Relaxed structures: Ba3InO

In Ba3InO, every In atom was replaced by Sc or Ga. Each began in the structure of Ba3InO, and the atoms and the lattice relaxed within its symmetry.

Ba3InO (Pm-3m), relaxed in LDA (GPAW):
{"group": "Pm-3m", "cell": {"a": 5.374}, "sites": [["Ba", "3c", 0, 0.5, 0.5], ["In", "1a", 0, 0, 0], ["O", "1b", 0.5, 0.5, 0.5]]}

Ba3InO (Pm-3m), relaxed in TM (VASP):
{"group": "Pm-3m", "cell": {"a": 5.457}, "sites": [["Ba", "3c", 0, 0.5, 0.5], ["In", "1a", 0, 0, 0], ["O", "1b", 0.5, 0.5, 0.5]]}

Ba3InO (Pm-3m), relaxed in HSE06 (VASP):
{"group": "Pm-3m", "cell": {"a": 5.502}, "sites": [["Ba", "3c", 0, 0.5, 0.5], ["In", "1a", 0, 0, 0], ["O", "1b", 0.5, 0.5, 0.5]]}

Ba3InO (Pm-3m), relaxed in WC (SIESTA):
{"group": "Pm-3m", "cell": {"a": 5.421}, "sites": [["Ba", "3c", 0, 0.5, 0.5], ["In", "1a", 0, 0, 0], ["O", "1b", 0.5, 0.5, 0.5]]}

Ba3ScO (Pm-3m), relaxed in PBEsol (VASP):
{"group": "Pm-3m", "cell": {"a": 5.465}, "sites": [["Ba", "3c", 0, 0.5, 0.5], ["O", "1b", 0.5, 0.5, 0.5], ["Sc", "1a", 0, 0, 0]]}

Ba3ScO (Pm-3m), relaxed in LDA (GPAW):
{"group": "Pm-3m", "cell": {"a": 5.418}, "sites": [["Ba", "3c", 0, 0.5, 0.5], ["O", "1b", 0.5, 0.5, 0.5], ["Sc", "1a", 0, 0, 0]]}

Ba3ScO (Pm-3m), relaxed in TM (VASP):
{"group": "Pm-3m", "cell": {"a": 5.539}, "sites": [["Ba", "3c", 0, 0.5, 0.5], ["O", "1b", 0.5, 0.5, 0.5], ["Sc", "1a", 0, 0, 0]]}

Ba3ScO (Pm-3m), relaxed in HSE06 (VASP):
{"group": "Pm-3m", "cell": {"a": 5.624}, "sites": [["Ba", "3c", 0, 0.5, 0.5], ["O", "1b", 0.5, 0.5, 0.5], ["Sc", "1a", 0, 0, 0]]}

Ba3ScO (Pm-3m), relaxed in WC (SIESTA):
{"group": "Pm-3m", "cell": {"a": 5.434}, "sites": [["Ba", "3c", 0, 0.5, 0.5], ["O", "1b", 0.5, 0.5, 0.5], ["Sc", "1a", 0, 0, 0]]}

Ba3GaO (Pm-3m), unstable to distortion according to a learned potential, relaxed in PBEsol (VASP):
{"group": "Pm-3m", "cell": {"a": 5.347}, "sites": [["Ba", "3c", 0, 0.5, 0.5], ["Ga", "1a", 0, 0, 0], ["O", "1b", 0.5, 0.5, 0.5]]}

Ba3GaO (Pm-3m), unstable to distortion according to a learned potential, relaxed in LDA (GPAW):
{"group": "Pm-3m", "cell": {"a": 5.313}, "sites": [["Ba", "3c", 0, 0.5, 0.5], ["Ga", "1a", 0, 0, 0], ["O", "1b", 0.5, 0.5, 0.5]]}

Ba3GaO (Pm-3m), unstable to distortion according to a learned potential, relaxed in TM (VASP):
{"group": "Pm-3m", "cell": {"a": 5.388}, "sites": [["Ba", "3c", 0, 0.5, 0.5], ["Ga", "1a", 0, 0, 0], ["O", "1b", 0.5, 0.5, 0.5]]}

Ba3GaO (Pm-3m), unstable to distortion according to a learned potential, relaxed in HSE06 (VASP):
{"group": "Pm-3m", "cell": {"a": 5.433}, "sites": [["Ba", "3c", 0, 0.5, 0.5], ["Ga", "1a", 0, 0, 0], ["O", "1b", 0.5, 0.5, 0.5]]}

Ba3GaO (Pm-3m), unstable to distortion according to a learned potential, relaxed in WC (SIESTA):
{"group": "Pm-3m", "cell": {"a": 5.358}, "sites": [["Ba", "3c", 0, 0.5, 0.5], ["Ga", "1a", 0, 0, 0], ["O", "1b", 0.5, 0.5, 0.5]]}
